Relaxed crystal structures

Y8Si (P4/mmm), relaxed in r2SCAN:
{"group": "P4/mmm", "cell": {"a": 7.421, "c": 5.465}, "sites": [["Y", "1a", 0, 0, 0], ["Y", "1c", 0.5, 0.5, 0], ["Y", "2f", 0, 0.5, 0], ["Y", "4k", 0.2645, 0.2645, 0.5], ["Si", "1b", 0, 0, 0.5]]}

Y8Si (Pbcm), relaxed in r2SCAN:
{"group": "Pbcm", "cell": {"a": 6.371, "b": 7.265, "c": 24.712}, "sites": [["Y", "4c", 0.0882, 0.25, 0], ["Y", "8e", 0.5888, 0.1097, 0.0597], ["Y", "8e", 0.0942, 0.9753, 0.1267], ["Y", "8e", 0.5939, 0.8351, 0.1787], ["Y", "4d", 0.1055, 0.6858, 0.25], ["Si", "4d", 0.6872, 0.5312, 0.25]]}

Y8Si (P-3m1), relaxed in r2SCAN:
{"group": "P-3m1", "cell": {"a": 3.689, "c": 24.391}, "sites": [["Si", "1a", 0, 0, 0], ["Y", "2d", "1/3", "2/3", 0.0778], ["Y", "2d", "2/3", "1/3", 0.203], ["Y", "2d", "1/3", "2/3", 0.3215], ["Y", "2d", "2/3", "1/3", 0.4399]]}

Y8Si (P21/c), relaxed in r2SCAN:
{"group": "P2_1/c", "cell": {"a": 49.515, "b": 6.346, "c": 7.243, "beta": 91.88}, "sites": [["Y", "4e", 0.0108, 0.3479, 0.8206], ["Y", "4e", 0.0482, 0.8605, 0.9797], ["Y", "4e", 0.0853, 0.3469, 0.834], ["Y", "4e", 0.1064, 0.8484, 0.702], ["Y", "4e", 0.145, 0.3566, 0.5604], ["Y", "4e", 0.1795, 0.8404, 0.7168], ["Y", "4e", 0.2058, 0.3413, 0.8672], ["Y", "4e", 0.2396, 0.8374, 0.0052], ["Y", "4e", 0.2687, 0.3357, 0.1534], ["Y", "4e", 0.3005, 0.8343, 0.2979], ["Y", "4e", 0.3307, 0.3346, 0.4455], ["Y", "4e", 0.3617, 0.8346, 0.5916], ["Y", "4e", 0.3923, 0.3345, 0.7378], ["Y", "4e", 0.4231, 0.8344, 0.8843], ["Y", "4e", 0.4539, 0.3345, 0.0304], ["Y", "4e", 0.4846, 0.8344, 0.177], ["Si", "4e", 0.0479, 0.4284, 0.1298], ["Si", "4e", 0.1429, 0.9324, 0.407]]}

Y8Si (Cmcm), relaxed in r2SCAN:
{"group": "Cmcm", "cell": {"a": 3.929, "b": 12.279, "c": 23.527}, "sites": [["Y", "4a", 0, 0, 0], ["Y", "8f", 0, 0.2835, 0.0602], ["Y", "8f", 0, 0.5796, 0.1265], ["Y", "8f", 0, 0.8666, 0.1769], ["Y", "4c", 0, 0.1513, 0.25], ["Si", "4c", 0, 0.4767, 0.25]]}

Y3Si (Cmcm), relaxed in r2SCAN:
{"group": "Cmcm", "cell": {"a": 4.065, "b": 12.183, "c": 9.141}, "sites": [["Y", "4c", 0, 0.4274, 0.25], ["Y", "8f", 0, 0.1424, 0.06], ["Si", "4c", 0, 0.7495, 0.25]]}

Y8Si (C2/m), relaxed in r2SCAN:
{"group": "C2/m", "cell": {"a": 12.29, "b": 3.925, "c": 46.779, "beta": 93.59}, "sites": [["Y", "4i", 0.1448, 0, 0.0119], ["Y", "4i", 0.4394, 0, 0.0491], ["Y", "4i", 0.1631, 0, 0.0868], ["Y", "4i", 0.885, 0, 0.1104], ["Y", "4i", 0.6095, 0, 0.1485], ["Y", "4i", 0.9034, 0, 0.185], ["Y", "4i", 0.1948, 0, 0.2101], ["Y", "4i", 0.5027, 0, 0.2441], ["Y", "4i", 0.7923, 0, 0.2711], ["Y", "4i", 0.0926, 0, 0.3032], ["Y", "4i", 0.384, 0, 0.3321], ["Y", "4i", 0.68, 0, 0.3631], ["Y", "4i", 0.973, 0, 0.3928], ["Y", "4i", 0.268, 0, 0.4233], ["Y", "4i", 0.5613, 0, 0.453], ["Y", "4i", 0.8551, 0, 0.4843], ["Si", "4i", 0.7629, 0, 0.0494], ["Si", "4i", 0.2851, 0, 0.1476]]}

Y8Si (C2/m), relaxed in r2SCAN:
{"group": "C2/m", "cell": {"a": 12.774, "b": 3.849, "c": 45.8, "beta": 88.74}, "sites": [["Y", "4i", 0.1412, 0, 0.0121], ["Y", "4i", 0.4219, 0, 0.0504], ["Y", "4i", 0.135, 0, 0.0875], ["Y", "4i", 0.8455, 0, 0.1125], ["Y", "4i", 0.5568, 0, 0.1491], ["Y", "4i", 0.8357, 0, 0.1899], ["Y", "4i", 0.1117, 0, 0.2091], ["Y", "4i", 0.4389, 0, 0.2533], ["Y", "4i", 0.7133, 0, 0.2665], ["Y", "4i", 0.0461, 0, 0.3138], ["Y", "4i", 0.3184, 0, 0.3259], ["Y", "4i", 0.6522, 0, 0.3736], ["Y", "4i", 0.9221, 0, 0.3861], ["Y", "4i", 0.2591, 0, 0.4334], ["Y", "4i", 0.5332, 0, 0.4457], ["Y", "4i", 0.864, 0, 0.4934], ["Si", "4i", 0.75, 0, 0.05], ["Si", "4i", 0.2306, 0, 0.1501]]}

Y8Si (C2/m), relaxed in r2SCAN:
{"group": "C2/m", "cell": {"a": 12.602, "b": 3.905, "c": 23.397, "beta": 102.04}, "sites": [["Y", "4i", 0.8683, 0, 0.0176], ["Y", "4i", 0.5753, 0, 0.1002], ["Y", "4i", 0.3098, 0, 0.1421], ["Y", "4i", 0.0547, 0, 0.2198], ["Y", "4i", 0.3708, 0, 0.2989], ["Y", "4i", 0.6668, 0, 0.3397], ["Y", "4i", 0.0276, 0, 0.4243], ["Y", "4i", 0.3165, 0, 0.4554], ["Si", "4i", 0.7325, 0, 0.2203]]}

Y8Si (P-62m), relaxed in r2SCAN:
{"group": "P-62m", "cell": {"a": 9.132, "c": 3.858}, "sites": [["Si", "1a", 0, 0, 0], ["Y", "3g", 0.2425, 0, 0.5], ["Y", "3f", 0.6092, 0, 0], ["Y", "2d", "1/3", "2/3", 0.5]]}

Y8Si (P21/c), no spin, relaxed in r2SCAN:
{"group": "P2_1/c", "cell": {"a": 49.228, "b": 6.388, "c": 7.208, "beta": 90.43}, "sites": [["Y", "4e", 0.0109, 0.341, 0.8247], ["Y", "4e", 0.0478, 0.8665, 0.9771], ["Y", "4e", 0.0863, 0.3391, 0.8281], ["Y", "4e", 0.1065, 0.8401, 0.6841], ["Y", "4e", 0.1464, 0.3599, 0.5357], ["Y", "4e", 0.1807, 0.8379, 0.6872], ["Y", "4e", 0.2076, 0.3416, 0.8356], ["Y", "4e", 0.2409, 0.8414, -0.0178], ["Y", "4e", 0.2697, 0.3384, 0.1295], ["Y", "4e", 0.3012, 0.8366, 0.2801], ["Y", "4e", 0.3312, 0.336, 0.4283], ["Y", "4e", 0.3622, 0.8355, 0.5779], ["Y", "4e", 0.3927, 0.3359, 0.7272], ["Y", "4e", 0.4234, 0.8361, 0.8766], ["Y", "4e", 0.4541, 0.336, 0.026], ["Y", "4e", 0.4847, 0.836, 0.1753], ["Si", "4e", 0.0487, 0.4335, 0.126], ["Si", "4e", 0.1434, 0.9346, 0.384]]}

Y8Si (C2/m), relaxed in r2SCAN:
{"group": "C2/m", "cell": {"a": 12.61, "b": 3.897, "c": 23, "beta": 95.3}, "sites": [["Y", "4i", 0.8517, 0, 0.0365], ["Y", "4i", 0.5743, 0, 0.0846], ["Y", "4i", 0.3, 0, 0.1581], ["Y", "4i", 0.5972, 0, 0.2392], ["Y", "4i", 0.8835, 0, 0.2788], ["Y", "4i", 0.2251, 0, 0.365], ["Y", "4i", 0.5047, 0, 0.3963], ["Y", "4i", 0.857, 0, 0.4869], ["Si", "4i", 0.9759, 0, 0.1604]]}

Y8Si (P-1), relaxed in r2SCAN:
{"group": "P-1", "cell": {"a": 38.001, "b": 9.332, "c": 6.326, "alpha": 89.13, "beta": 89.93, "gamma": 88.69}, "sites": [["Y", "2i", 0.0066, 0.25, 0.8631], ["Y", "2i", 0.037, 0.0572, 0.3526], ["Y", "2i", 0.0355, 0.4377, 0.3494], ["Y", "2i", 0.0651, 0.5513, 0.8505], ["Y", "2i", 0.0632, 0.9376, 0.8486], ["Y", "2i", 0.0917, 0.7339, 0.3583], ["Y", "2i", 0.1101, 0.2504, 0.6259], ["Y", "2i", 0.1346, 0.0431, 0.1197], ["Y", "2i", 0.1395, 0.4295, 0.1555], ["Y", "2i", 0.1693, 0.5711, 0.6551], ["Y", "2i", 0.1525, 0.9312, 0.6278], ["Y", "2i", 0.1952, 0.7551, 0.1491], ["Y", "2i", 0.2014, 0.2438, 0.837], ["Y", "2i", 0.2548, 0.0574, 0.172], ["Y", "2i", 0.2328, 0.4114, 0.3307], ["Y", "2i", 0.2343, 0.9076, 0.6543], ["Y", "2i", 0.2584, 0.5583, 0.8356], ["Y", "2i", 0.2891, 0.7105, 0.3236], ["Y", "2i", 0.2907, 0.2145, 0.6784], ["Y", "2i", 0.3201, 0.8601, 0.8373], ["Y", "2i", 0.3205, 0.3562, 0.1658], ["Y", "2i", 0.3481, 1.006, 0.3354], ["Y", "2i", 0.3496, 0.5081, 0.6663], ["Y", "2i", 0.38, 0.1554, 0.8331], ["Y", "2i", 0.3802, 0.6567, 0.1666], ["Y", "2i", 0.4097, 0.3038, 0.3353], ["Y", "2i", 0.4099, 0.8052, 0.665], ["Y", "2i", 0.4396, 0.4523, 0.8345], ["Y", "2i", 0.4397, 0.9535, 0.1672], ["Y", "2i", 0.4699, 0.6004, 0.3339], ["Y", "2i", 0.4703, 0.1023, 0.6665], ["Y", "2i", 0.4998, 0.7497, 0.8345], ["Si", "2i", 0.0242, 0.7496, 0.5704], ["Si", "2i", 0.0765, 0.2509, 0.0624], ["Si", "2i", 0.1243, 0.7365, 0.945], ["Si", "2i", 0.1839, 0.1787, 0.3919]]}
